Relaxed structures from a DFT study of F on O's site in a stack of amorphous SiO2 between Mo(110) electrodes with 1.8 more O per nm²

They can include metastable forms and reference structures, such as a clean host or a free molecule. Learned potentials proposed many of the starting structures, and made any amorphous part.

A periodic cell (FMo80O87Si42), relaxed in r2SCAN:
210
Lattice="10.3305 0 0 -0.961 10.8722 0 0.6395 -0.0669 28.3016" pbc="T T T"
Mo 7.967 3.027 0.03
Mo 5.276 3.744 0
Mo -0.434 10.701 0.011
Mo 8.191 0.409 0.059
Mo 2.966 1.689 0.066
Mo 7.656 5.776 0.11
Mo -0.227 7.624 0.106
Mo 3.862 5.428 2.117
Mo 6.235 7.479 2.108
Mo 0.987 8.838 2.14
Mo 8.675 9.471 2.125
Mo 6.025 10.184 2.101
Mo 3.421 10.823 2.109
Mo 1.695 0.67 2.206
Mo 9.369 1.322 2.184
Mo 6.728 2.037 2.165
Mo 4.137 2.699 2.18
Mo 1.448 3.393 2.153
Mo 9.147 4.042 2.193
Mo 6.508 4.746 2.175
Mo 1.234 6.082 2.195
Mo 8.91 6.761 2.158
Mo 3.63 8.133 2.151
Mo 8.187 0.319 4.376
Mo 5.554 0.979 4.379
Mo 2.906 1.66 4.372
Mo 0.262 2.361 4.413
Mo 7.949 3.024 4.393
Mo 5.308 3.708 4.409
Mo 2.684 4.394 4.391
Mo 0.025 5.088 4.406
Mo 7.702 5.747 4.392
Mo 5.06 6.44 4.379
Mo 2.423 7.132 4.374
Mo -0.219 7.792 4.389
Mo 7.466 8.476 4.363
Mo 4.827 9.148 4.356
Mo 2.177 9.834 4.384
Mo -0.457 10.51 4.403
Mo 4.383 -0.011 6.536
Mo 4.095 2.7 6.628
Mo 1.488 3.358 6.577
Mo 9.143 4.04 6.612
Mo 6.481 4.722 6.612
Mo 3.815 5.431 6.598
Mo 1.229 6.09 6.634
Mo 8.877 6.802 6.642
Mo 6.255 7.451 6.566
Mo 3.626 8.127 6.627
Mo 0.976 8.792 6.617
Mo 6.029 10.151 6.606
Mo 1.691 0.67 6.652
Mo 9.39 1.328 6.655
Mo 6.75 2.025 6.652
Mo 8.653 9.521 6.655
Mo 5.567 0.955 8.697
Mo 2.963 1.581 8.748
Mo 0.008 4.97 8.655
Mo 5.131 6.489 8.748
Mo 2.22 9.851 8.692
Mo 0.19 2.475 8.835
Mo 7.854 3.046 8.813
Mo 7.754 5.782 8.754
Mo -0.194 7.86 8.757
Mo 4.773 9.283 8.781
Mo 8.197 0.381 8.857
Mo 5.194 3.877 8.891
Mo 2.617 4.289 8.877
Mo 2.455 7.099 8.947
Mo 7.352 8.55 8.892
Mo -0.473 10.373 8.94
O 1.875 2.698 9.985
O 6.694 6.906 9.999
O 9.38 5.935 10.183
O 9.804 0.993 10.282
O 6.6 3.517 10.513
O 3.962 6.955 10.481
O 0.98 7.471 10.84
Si 1.172 9.215 10.753
Si 4.211 5.352 10.886
Si 8.507 8.981 11.043
O 2.73 4.938 11.461
Si -0.29 6.587 11.516
Si 9.708 0.845 11.922
Si 6.576 4.168 12.009
O 5.3 5.152 12.114
O 9.033 7.735 12.055
O 8.226 10.204 12.133
O 1.213 9.567 12.342
O 8.13 4.665 12.378
O 0.358 5.442 12.452
O 0.819 0.999 12.577
O 8.849 2.03 12.576
Si 1.823 4.801 12.77
O 3.676 9.886 13.111
O 1.855 3.259 13.233
O 6.656 3.105 13.284
Si 8.295 3.33 13.366
F 6.075 8.888 13.368
Si 2.127 10.069 13.558
Si 1.595 1.753 13.756
O 2.853 0.758 13.99
O 2.409 5.667 13.985
Si 4.857 9.49 14.14
O 9.123 3.614 14.724
O 1.823 9.096 14.827
O 6.251 -0.025 14.885
O 0.774 1.939 15.148
O 4.297 8.374 15.168
O 5.388 2.464 15.538
Si 2.358 5.353 15.57
Si 10.318 3.219 15.79
O 3.729 4.567 15.905
Si 2.825 8.327 15.857
Si 6.217 1.135 15.98
O 1.033 4.468 15.96
O 2.331 6.829 16.231
O 7.753 1.475 16.326
Si 4.926 3.683 16.501
O 6.272 4.53 16.888
O 9.701 2.775 17.24
O 2.88 9.179 17.221
O 5.537 0.661 17.368
O 5.177 6.83 17.497
Si 8.675 1.557 17.65
O 0.408 9.723 17.823
O 9.461 0.166 17.85
O 4.347 3.029 17.865
Si 6.37 5.752 17.946
O 7.918 6.215 18.146
O 3.11 0.762 18.183
Si 1.936 10.029 18.202
Si 4.528 1.504 18.334
Si 9.416 10.031 18.695
O 8.686 8.605 18.9
O 7.775 1.728 19.007
Si 4.419 6.617 18.96
O 2.861 6.152 19.056
O 0.172 6.638 19.144
Si 8.906 7.027 19.185
O 5.566 5.487 19.383
O 4.617 7.987 19.747
O 2.314 9.605 19.688
O 5.214 1.492 19.795
Si 1.534 6.328 20.019
Si 6.751 1.067 20.106
O -0.472 10.72 20.099
O 5.82 10.316 20.171
O 8.375 6.726 20.671
O 1.278 5.01 20.909
Si 5.173 8.998 20.858
O 1.902 7.481 21.09
Si 2.323 9.038 21.182
O 7.132 1.623 21.563
O 6.363 8.274 21.666
Si -0.216 10.568 21.696
O 3.833 9.293 21.759
Si 7.424 7.064 21.913
O 1.159 9.773 22.013
O 8.769 9.827 22.224
O 6.628 5.74 22.314
O 0.935 1.106 22.445
Si 1.2 4.449 22.423
O 10.193 3.51 22.518
O 2.448 3.405 22.681
Si 7.394 1.547 23.136
O 4.849 4.213 23.207
O 8.328 7.488 23.189
Si 10.323 2.091 23.302
O 8.944 1.262 23.457
Si 5.767 5.458 23.633
O 1.26 5.579 23.572
Si 8.443 9.042 23.603
O 7.154 3.002 23.757
Si 3.552 3.518 23.845
O 6.469 0.469 23.908
O 4.87 6.72 24.055
O 7.105 9.398 24.44
O 9.766 9.33 24.49
O 3.992 2.185 24.664
O 0.512 2.454 24.8
O 4.401 9.12 24.783
O 6.73 5.173 24.933
Si 5.706 10.085 24.915
O 3.033 4.487 25.024
O 2.505 7.151 25.135
Si 7.188 3.654 25.215
Si 1.852 5.602 25.162
Si 4.081 7.578 25.166
O 0.421 4.958 25.85
O 8.615 3.43 25.951
O 6.042 2.933 26.14
Si 10.321 3.329 26.094
Si 10.027 9.199 26.052
Si 4.446 2.282 26.252
O 5.801 10.484 26.49
O 9.647 7.724 26.624
O 1.119 9.764 26.589
O 4.673 7.367 26.702
O 8.891 10.076 26.909
O 2.374 5.58 27.064
Mo 5.443 9.078 28.15
Mo 6.156 0.841 28.198
Mo 0.689 4.999 28.194
Mo 8.132 8.401 28.205
Mo 2.701 9.709 28.243
Mo 0.869 2.334 28.295
Mo 3.357 4.221 28.274
Mo 5.759 6.319 28.258
Mo 3.043 7.143 28.279

A periodic cell (FMo80O87Si42), relaxed in r2SCAN:
210
Lattice="10.3305 0 0 -0.961 10.8722 0 0.6395 -0.0669 28.3016" pbc="T T T"
Mo 8.22 0.475 0.048
Mo 7.975 3.09 0.027
Mo 5.27 3.818 0.005
Mo -0.424 10.761 -0.001
Mo 2.966 1.738 0.096
Mo 7.655 5.84 0.099
Mo -0.214 7.695 0.096
Mo 4.383 0.022 2.096
Mo 3.863 5.496 2.106
Mo 8.916 6.826 2.149
Mo 6.237 7.548 2.092
Mo 3.632 8.198 2.139
Mo 0.994 8.9 2.132
Mo 8.679 9.538 2.107
Mo 6.027 10.25 2.065
Mo 1.7 0.733 2.196
Mo 9.377 1.389 2.175
Mo 6.738 2.102 2.151
Mo 4.152 2.772 2.166
Mo 1.453 3.464 2.154
Mo 9.152 4.112 2.184
Mo 6.517 4.816 2.168
Mo 1.235 6.149 2.18
Mo 7.473 8.54 4.346
Mo 4.826 9.222 4.333
Mo 8.19 0.391 4.353
Mo 5.564 1.056 4.351
Mo 2.907 1.742 4.361
Mo 0.268 2.433 4.399
Mo 7.955 3.102 4.389
Mo 5.316 3.786 4.402
Mo 2.691 4.464 4.371
Mo 0.035 5.154 4.397
Mo 7.709 5.818 4.38
Mo 5.07 6.511 4.375
Mo 2.437 7.193 4.366
Mo -0.214 7.861 4.371
Mo 2.19 9.905 4.359
Mo -0.453 10.585 4.391
Mo 4.378 0.076 6.493
Mo 6.256 7.54 6.536
Mo 1.705 0.735 6.631
Mo 9.406 1.407 6.637
Mo 6.752 2.098 6.63
Mo 4.117 2.773 6.611
Mo 1.502 3.434 6.572
Mo 9.139 4.12 6.614
Mo 6.499 4.819 6.642
Mo 3.857 5.507 6.614
Mo 1.247 6.152 6.62
Mo 8.899 6.858 6.617
Mo 3.641 8.191 6.609
Mo 1 8.857 6.593
Mo 8.685 9.58 6.605
Mo 6.052 10.237 6.575
Mo 5.587 1.054 8.697
Mo 3 1.621 8.723
Mo -0.004 5.004 8.66
Mo -0.171 7.927 8.708
Mo 4.783 9.369 8.703
Mo 2.234 9.899 8.673
Mo 8.224 0.494 8.766
Mo 0.201 2.515 8.83
Mo 7.871 3.075 8.832
Mo 2.6 4.323 8.823
Mo 7.778 5.928 8.768
Mo 5.103 6.563 8.807
Mo 7.432 8.515 8.838
Mo 5.258 3.943 8.889
Mo 2.421 7.099 8.941
Mo -0.466 10.403 8.919
O 1.881 2.71 9.947
O 5.758 8.213 9.933
O 9.84 0.971 10.283
O 9.296 5.757 10.273
O 6.636 3.444 10.53
O 3.787 6.746 10.503
O 0.94 7.416 10.731
Si 1.192 9.175 10.712
Si 4.242 5.209 10.909
Si 8.508 8.832 11.012
O 2.837 4.656 11.538
Si -0.268 6.5 11.492
Si 9.667 0.727 11.906
Si 6.613 4.088 12.034
O 8.14 10.091 12.027
O 5.374 5.12 12.122
O 9.096 7.664 12.075
O 1.242 9.456 12.31
O 8.168 4.551 12.429
O 0.447 5.403 12.423
O 8.812 1.903 12.582
O 0.733 0.788 12.672
Si 1.843 4.65 12.782
O 3.686 9.803 13.116
O 1.694 3.113 13.236
O 6.65 3.013 13.302
Si 8.296 3.203 13.396
F 6.089 8.804 13.414
Si 2.13 9.973 13.541
Si 1.534 1.606 13.791
O 2.84 0.66 13.972
O 2.452 5.479 14.009
Si 4.855 9.407 14.157
O 9.137 3.476 14.745
O 1.809 8.996 14.802
O 5.274 10.769 14.903
O 0.781 1.801 15.22
O 4.282 8.288 15.176
O 5.38 2.394 15.58
Si 2.36 5.241 15.6
Si 10.327 3.102 15.824
Si 2.802 8.234 15.844
Si 6.205 1.055 15.999
O 1.038 4.353 15.991
O 3.734 4.495 15.998
O 2.304 6.738 16.213
O 7.741 1.402 16.335
Si 4.937 3.604 16.563
O 6.284 4.452 16.947
O 2.845 9.089 17.208
O 9.692 2.693 17.274
O 5.535 0.565 17.388
O 5.198 6.772 17.506
Si 8.654 1.484 17.664
O 0.381 9.654 17.821
O 9.425 0.087 17.864
O 4.372 2.939 17.926
Si 6.38 5.695 17.982
O 3.099 0.68 18.172
O 7.928 6.158 18.184
Si 1.913 9.948 18.191
Si 4.524 1.401 18.357
Si 9.402 9.975 18.707
O 8.675 8.554 18.95
O 7.747 1.671 19.012
Si 4.435 6.598 18.969
O 2.873 6.147 19.066
O 0.18 6.611 19.158
Si 8.911 6.977 19.22
O 5.568 5.464 19.42
O 4.651 7.982 19.73
O 2.301 9.523 19.675
O 5.192 1.357 19.824
Si 1.545 6.303 20.028
Si 6.749 1.017 20.133
O -0.461 10.696 20.087
O 5.885 10.273 20.264
O 8.396 6.665 20.711
O 1.291 4.973 20.9
Si 5.193 8.947 20.889
O 1.901 7.44 21.121
Si 2.322 8.999 21.185
O 7.122 1.663 21.554
O 6.352 8.178 21.702
Si -0.212 10.553 21.685
O 3.834 9.249 21.759
Si 7.458 7.012 21.962
O 1.164 9.759 22.004
O 8.764 9.815 22.202
O 0.928 1.092 22.436
Si 1.191 4.433 22.418
O 6.717 5.672 22.413
O 10.18 3.499 22.509
O 2.428 3.381 22.692
Si 7.385 1.547 23.123
O 4.823 4.219 23.179
O 8.369 7.489 23.214
Si 10.318 2.081 23.293
O 8.934 1.259 23.447
O 1.25 5.572 23.557
Si 8.455 9.052 23.597
Si 5.767 5.419 23.674
O 7.125 2.978 23.793
Si 3.54 3.523 23.842
O 6.458 0.446 23.852
O 4.901 6.712 24.061
O 7.11 9.398 24.428
O 9.774 9.39 24.473
O 4.008 2.208 24.674
O 4.404 9.118 24.749
O 0.507 2.45 24.79
Si 5.704 10.084 24.879
O 3.022 4.497 25.019
O 6.631 5.085 25.032
Si 1.846 5.62 25.146
O 2.51 7.163 25.086
Si 4.086 7.581 25.144
Si 7.172 3.585 25.268
O 0.417 4.968 25.837
O 8.624 3.419 25.959
Si 10.049 9.267 26.034
Si 10.336 3.335 26.085
O 6.089 2.772 26.216
Si 4.403 2.313 26.272
O 5.79 10.514 26.447
O 9.687 7.785 26.601
O 1.134 9.858 26.561
O 4.665 7.396 26.69
O 8.897 10.127 26.892
O 2.362 5.642 27.041
Mo 6.207 0.933 28.119
Mo 5.406 9.178 28.134
Mo 0.686 5.045 28.177
Mo 5.766 6.376 28.239
Mo 8.161 8.456 28.186
Mo 2.718 9.759 28.222
Mo 0.879 2.394 28.293
Mo 3.353 4.288 28.257
Mo 3.05 7.204 28.262

A periodic cell (Mo80O88Si42), relaxed in r2SCAN:
210
Lattice="10.3305 0 0 -0.961 10.8722 0 0.6395 -0.0669 28.3016" pbc="T T T"
Mo 0.189 2.492 0.032
Mo 5.231 3.847 0.041
Mo 2.659 4.377 0.001
Mo -0.475 10.794 0.043
Mo 8.168 0.499 0.095
Mo 2.927 1.772 0.122
Mo 7.933 3.119 0.06
Mo 7.609 5.865 0.147
Mo -0.266 7.72 0.146
Mo 4.332 0.047 2.133
Mo 6.181 7.581 2.138
Mo 5.963 10.28 2.116
Mo 1.64 0.773 2.24
Mo 9.318 1.419 2.228
Mo 6.68 2.131 2.195
Mo 4.1 2.797 2.206
Mo 1.402 3.495 2.199
Mo 9.096 4.142 2.232
Mo 6.465 4.844 2.208
Mo 3.808 5.529 2.153
Mo 1.173 6.174 2.22
Mo 8.864 6.855 2.201
Mo 3.571 8.223 2.182
Mo 0.941 8.93 2.183
Mo 8.625 9.568 2.163
Mo 8.123 0.426 4.401
Mo 5.498 1.086 4.404
Mo 2.851 1.764 4.415
Mo 7.888 3.142 4.436
Mo 2.611 4.493 4.42
Mo 7.642 5.858 4.448
Mo 5.008 6.531 4.417
Mo 2.371 7.226 4.423
Mo -0.279 7.894 4.435
Mo 7.403 8.578 4.404
Mo 4.765 9.249 4.38
Mo 2.123 9.934 4.402
Mo -0.511 10.607 4.435
Mo 0.193 2.468 4.462
Mo 5.25 3.82 4.45
Mo -0.033 5.192 4.462
Mo 4.313 0.086 6.589
Mo 9.338 1.465 6.643
Mo 1.42 3.478 6.636
Mo 6.186 7.593 6.628
Mo 3.535 8.224 6.628
Mo 0.917 8.892 6.646
Mo 5.963 10.264 6.643
Mo 1.621 0.763 6.668
Mo 6.678 2.13 6.685
Mo 4.019 2.814 6.658
Mo 9.062 4.172 6.705
Mo 6.436 4.836 6.681
Mo 3.77 5.542 6.653
Mo 1.159 6.182 6.708
Mo 8.815 6.911 6.71
Mo 8.576 9.628 6.679
Mo 5.383 1.14 8.722
Mo 5.025 6.577 8.74
Mo 2.896 1.688 8.769
Mo -0.099 5.07 8.769
Mo -0.299 8.025 8.82
Mo 4.756 9.346 8.82
Mo 2.143 9.917 8.765
Mo 8.111 0.524 8.864
Mo 0.11 2.546 8.88
Mo 7.79 3.053 8.865
Mo 5.177 3.977 8.934
Mo 2.541 4.388 8.935
Mo 7.607 6.061 8.894
Mo 2.422 7.252 8.936
Mo -0.524 10.502 8.86
Mo 7.364 8.563 9.041
O 1.777 2.769 10.016
O 6.164 10.047 10.045
O 9.797 0.899 10.305
O 9.092 5.801 10.352
O 6.639 3.619 10.534
O 3.964 6.995 10.544
Si 1.16 9.134 10.812
Si 4.245 5.396 10.915
O 0.508 7.546 10.909
O 2.698 4.941 11.332
Si 9.724 6.523 11.674
Si 7.567 8.63 11.836
Si 9.701 0.717 11.942
Si 6.59 4.165 12.069
O 5.286 5.127 12.186
O 8.136 10.145 12.24
O 0.325 5.42 12.434
O 8.682 7.496 12.439
O 1.338 9.447 12.386
O 8.947 2.017 12.538
O 8.126 4.675 12.501
O 0.83 0.789 12.583
Si 1.778 4.723 12.644
O 6.263 8.626 12.911
O 1.791 3.152 13.02
O 3.859 9.836 12.982
O 6.711 3.003 13.237
Si 8.352 3.264 13.372
Si 2.337 10.032 13.505
Si 1.662 1.656 13.64
O 2.994 0.74 13.833
O 2.488 5.5 13.847
Si 5.146 9.325 13.85
O 9.209 3.52 14.719
O 5.613 10.676 14.659
O 2.111 9.107 14.824
O 4.562 8.28 14.979
O 0.915 1.866 15.07
O 5.626 2.29 15.417
Si 2.525 5.21 15.433
Si 0.121 3.125 15.74
O 3.882 4.367 15.713
Si 3.123 8.213 15.746
Si 6.439 0.924 15.804
O 1.179 4.373 15.889
O 2.601 6.702 16.047
O 7.947 1.288 16.249
Si 5.081 3.501 16.35
O 6.363 4.416 16.812
O 5.69 0.429 17.155
O 9.847 2.654 17.188
O 3.094 8.923 17.204
O 5.244 6.72 17.465
Si 8.85 1.402 17.581
O 4.47 2.809 17.676
O 9.687 0.039 17.77
O 0.567 9.465 17.834
Si 6.416 5.614 17.903
O 3.262 0.536 17.974
Si 4.68 1.279 18.119
Si 2.11 9.808 18.121
O 7.953 6.095 18.166
Si 9.57 9.879 18.66
O 7.934 1.539 18.94
Si 4.483 6.51 18.928
O 8.758 8.497 18.887
O 2.909 6.099 19.028
O 0.205 6.517 19.134
Si 8.944 6.917 19.191
O 5.583 5.321 19.317
O 5.343 1.299 19.591
O 2.487 9.53 19.648
O 4.755 7.844 19.76
Si 6.859 0.941 20.029
Si 1.583 6.259 19.994
O -0.357 10.602 20.06
O 5.944 10.197 20.199
O 8.425 6.643 20.694
O 1.358 4.95 20.905
Si 5.265 8.884 20.868
O 1.919 7.438 21.048
Si 2.408 8.977 21.146
O 7.13 1.603 21.479
O 6.433 8.18 21.724
O 3.914 9.18 21.749
Si -0.134 10.508 21.666
Si 7.51 6.987 21.963
O 1.267 9.753 21.979
O 8.852 9.762 22.203
O 0.963 1.059 22.412
Si 1.223 4.409 22.418
O 6.725 5.666 22.406
O 10.215 3.471 22.485
O 2.453 3.357 22.715
Si 7.393 1.5 23.057
O 4.839 4.208 23.213
O 8.416 7.455 23.225
Si 10.338 2.045 23.261
O 8.948 1.227 23.368
O 1.266 5.546 23.562
Si 8.487 9.025 23.601
Si 5.797 5.407 23.685
O 6.478 0.396 23.801
O 7.121 2.91 23.777
Si 3.555 3.51 23.871
O 4.932 6.686 24.114
O 7.135 9.38 24.427
O 9.778 9.377 24.517
O 4.009 2.186 24.698
O 4.418 9.095 24.748
O 0.486 2.412 24.777
Si 5.719 10.064 24.868
O 6.691 5.049 25.013
O 3.024 4.475 25.054
O 2.517 7.139 25.094
Si 7.177 3.532 25.25
Si 1.842 5.599 25.157
Si 4.09 7.567 25.165
O 0.409 4.937 25.837
O 8.615 3.357 25.969
Si 10.33 3.298 26.081
Si 9.994 9.273 26.087
O 6.068 2.786 26.231
Si 4.398 2.295 26.295
O 5.765 10.518 26.437
O 1.082 9.845 26.634
O 4.633 7.415 26.73
O 9.61 7.797 26.663
O 8.852 10.155 26.932
O 2.324 5.651 27.069
Mo 6.172 0.943 28.142
Mo 0.64 5.064 28.194
Mo 8.095 8.486 28.241
Mo 5.368 9.205 28.153
Mo 5.712 6.391 28.286
Mo 2.998 7.227 28.294
Mo 2.672 9.787 28.279

A periodic cell (FMo80O87Si42), relaxed in HSE06:
210
Lattice="10.3305 0 0 -0.961 10.8722 0 0.6395 -0.0669 28.3016" pbc="T T T"
Mo 0.244 2.458 0.003
Mo 8.03 3.093 0.047
Mo 5.104 6.464 0.033
Mo 2.452 7.183 0.047
Mo 7.408 8.543 0.05
Mo -0.447 10.684 0.05
Mo 8.183 0.465 0.125
Mo 2.98 1.744 0.094
Mo 5.331 3.779 0.063
Mo 2.777 4.308 0.059
Mo 7.746 5.876 0.119
Mo -0.103 7.79 0.061
Mo 2.102 9.853 0.148
Mo 6.254 7.535 2.147
Mo 3.441 10.865 2.125
Mo 1.686 0.741 2.223
Mo 9.391 1.391 2.187
Mo 6.743 2.103 2.197
Mo 4.169 2.739 2.209
Mo 1.48 3.438 2.179
Mo 9.16 4.107 2.207
Mo 6.541 4.805 2.175
Mo 3.902 5.49 2.161
Mo 1.226 6.138 2.207
Mo 8.931 6.816 2.172
Mo 3.647 8.171 2.196
Mo 1.009 8.884 2.195
Mo 8.703 9.53 2.159
Mo 6.038 10.262 2.158
Mo 8.201 0.39 4.377
Mo 5.579 1.051 4.388
Mo 2.93 1.717 4.375
Mo 0.261 2.426 4.428
Mo 7.972 3.102 4.387
Mo 5.335 3.781 4.419
Mo 2.679 4.448 4.381
Mo 0.046 5.148 4.413
Mo 7.72 5.822 4.408
Mo 5.083 6.478 4.394
Mo 2.444 7.188 4.407
Mo -0.205 7.856 4.41
Mo 7.479 8.537 4.383
Mo 4.837 9.209 4.366
Mo 2.186 9.906 4.383
Mo -0.438 10.576 4.405
Mo 4.393 0.053 6.537
Mo 1.697 0.728 6.628
Mo 9.421 1.426 6.607
Mo 6.758 2.091 6.639
Mo 4.1 2.768 6.601
Mo 1.514 3.435 6.569
Mo 9.145 4.115 6.635
Mo 6.527 4.786 6.634
Mo 3.855 5.507 6.593
Mo 1.233 6.146 6.646
Mo 6.25 7.537 6.569
Mo 3.614 8.187 6.564
Mo 0.995 8.853 6.611
Mo 8.661 9.589 6.644
Mo 6.039 10.225 6.596
Mo 8.896 6.853 6.653
Mo 5.462 1.101 8.623
Mo 5.087 6.51 8.639
Mo 2.265 9.917 8.636
Mo 2.967 1.663 8.705
Mo 0.001 4.995 8.652
Mo 8.171 0.48 8.806
Mo 0.19 2.501 8.81
Mo 7.865 3.001 8.826
Mo 2.629 4.346 8.815
Mo 7.746 6.019 8.799
Mo -0.147 8.005 8.765
Mo 7.443 8.523 8.823
Mo 4.849 9.297 8.753
Mo 5.266 3.939 8.851
Mo 2.475 7.121 8.899
Mo -0.476 10.45 8.85
O 1.869 2.786 9.928
O 6.268 9.937 9.936
O 9.322 5.812 10.222
O 9.836 0.935 10.274
O 4.024 6.938 10.43
O 6.661 3.477 10.478
O 1.015 7.421 10.702
Si 1.289 9.183 10.661
Si 4.376 5.363 10.849
Si 8.485 8.686 11.043
Si -0.182 6.482 11.446
O 2.962 4.845 11.497
Si 9.689 0.669 11.894
Si 6.674 4.11 11.982
O 8.265 10.002 12.011
O 5.507 5.219 12.059
O 9.179 7.593 12.105
O 1.268 9.499 12.25
O 0.523 5.34 12.316
O 8.261 4.445 12.355
O 0.759 0.875 12.623
O 8.735 1.751 12.607
Si 1.953 4.684 12.718
O 1.886 3.136 13.15
O 3.71 9.805 13.112
O 6.641 3.045 13.255
Si 8.293 3.119 13.353
F 6.11 8.835 13.491
Si 2.145 9.987 13.496
Si 1.607 1.657 13.727
O 2.875 0.672 13.922
O 2.442 5.529 13.985
Si 4.848 9.43 14.191
O 9.13 3.409 14.704
O 1.782 9.012 14.745
O 5.238 10.788 14.953
O 0.857 1.867 15.154
O 4.244 8.318 15.192
O 5.367 2.415 15.581
Si 2.332 5.276 15.569
Si 10.334 3.104 15.782
Si 2.749 8.271 15.819
O 1.005 4.389 15.947
Si 6.178 1.081 16.037
O 3.705 4.529 15.968
O 2.26 6.772 16.184
O 7.713 1.409 16.388
Si 4.907 3.639 16.538
O 6.263 4.475 16.911
O 9.713 2.675 17.234
O 2.763 9.155 17.165
O 5.496 0.62 17.426
O 5.238 6.819 17.427
Si 8.638 1.524 17.703
O 0.333 9.76 17.834
O 4.323 2.991 17.9
Si 6.398 5.732 17.916
O 9.365 0.12 17.983
O 7.951 6.175 18.112
O 3.084 0.723 18.249
Si 1.873 9.998 18.197
Si 4.495 1.474 18.384
Si 9.378 10.001 18.771
Si 4.457 6.659 18.877
O 7.738 1.78 19.049
O 2.903 6.184 18.96
O 8.703 8.546 18.958
O 0.19 6.578 19.132
Si 8.926 6.962 19.179
O 5.583 5.538 19.355
O 4.639 8.061 19.61
O 2.234 9.491 19.66
O 5.18 1.493 19.842
Si 1.588 6.262 19.942
Si 6.724 1.113 20.153
O 5.825 10.365 20.209
O -0.485 10.663 20.18
O 1.408 4.871 20.741
O 8.374 6.62 20.651
Si 5.177 9.004 20.788
O 1.943 7.369 21.067
Si 2.317 8.939 21.154
O 6.375 8.247 21.547
O 7.076 1.678 21.612
O 3.831 9.229 21.695
Si 7.376 7.006 21.84
Si -0.193 10.481 21.769
O 1.168 9.646 22.027
Si 1.279 4.318 22.249
O 6.505 5.734 22.242
O 10.287 3.374 22.349
O 8.796 9.749 22.305
O 0.998 0.983 22.576
O 2.534 3.338 22.64
Si 7.397 1.55 23.173
O 8.229 7.405 23.154
Si 10.341 2.044 23.288
O 4.897 4.167 23.292
O 1.244 5.531 23.326
O 8.955 1.226 23.394
Si 5.768 5.465 23.636
Si 8.366 8.933 23.626
O 7.237 2.987 23.849
O 6.47 0.468 23.935
Si 3.57 3.488 23.869
O 4.837 6.679 24.106
O 7.028 9.34 24.431
O 9.652 9.081 24.598
O 3.998 2.197 24.747
O 0.44 2.547 24.767
O 4.339 9.095 24.75
O 6.828 5.25 24.862
Si 1.775 5.605 24.88
Si 5.644 10.058 24.92
O 2.95 4.502 24.956
O 2.452 7.098 25.081
Si 4.028 7.562 25.18
Si 7.23 3.742 25.253
O 0.472 5.056 25.747
O 8.64 3.571 26.038
Si 10.362 3.438 26.099
O 6.027 3.129 26.166
Si 9.772 9.005 26.169
Si 4.504 2.333 26.319
O 5.712 10.44 26.496
O 4.596 7.426 26.735
O 9.297 7.578 26.829
O 0.914 9.293 26.798
O 8.82 10.084 26.966
O 2.468 5.55 27.221
Mo 6.152 0.861 28.243
Mo 5.507 9.096 28.154
Mo 0.784 5.088 28.274
